Relaxed crystal structures

SrFe2OS2 (Pmmn), relaxed in r2SCAN+rVV10:
{"group": "Pmmn", "origin": 2, "cell": {"a": 3.84, "b": 9.156, "c": 6.279}, "sites": [["Sr", "2a", 0.25, 0.25, 0.003], ["Fe", "4e", 0.25, 0.5697, 0.3849], ["O", "2b", 0.25, 0.75, 0.2462], ["S", "4e", 0.25, 0.5487, 0.7486]]}

Sr2Mn2OF6 (Fd-3m), relaxed in r2SCAN+rVV10:
{"group": "Fd-3m", "origin": 2, "cell": {"a": 10.892}, "sites": [["Sr", "16d", 0.5, 0.5, 0.5], ["Mn", "16c", 0, 0, 0], ["O", "8b", 0.375, 0.375, 0.375], ["F", "48f", 0.3297, 0.125, 0.125]]}

SrMn4S5 (R-3m), relaxed in r2SCAN+rVV10:
{"group": "R-3m", "cell": {"a": 3.778, "c": 45.876}, "sites": [["Sr", "3a", 0, 0, 0], ["Mn", "6c", 0, 0, 0.1981], ["Mn", "6c", 0, 0, 0.4057], ["S", "6c", 0, 0, 0.1039], ["S", "6c", 0, 0, 0.2919], ["S", "3b", 0, 0, 0.5]]}

Sr2Ni2ScO4Cl2F (Cmcm), relaxed in r2SCAN+rVV10:
{"group": "Cmcm", "cell": {"a": 4.151, "b": 40.751, "c": 4.166}, "sites": [["Sr", "4c", 0, 0.3869, 0.25], ["Sr", "4c", 0, 0.2165, 0.25], ["Sc", "4c", 0, 0.074, 0.25], ["Ni", "4c", 0, 0.9729, 0.25], ["Ni", "4c", 0, 0.5261, 0.25], ["O", "4c", 0, 0.0243, 0.25], ["O", "4c", 0, 0.4768, 0.25], ["O", "4c", 0, 0.9212, 0.25], ["O", "4c", 0, 0.5792, 0.25], ["Cl", "4c", 0, 0.1409, 0.25], ["Cl", "4c", 0, 0.3096, 0.25], ["F", "4c", 0, 0.75, 0.25]]}
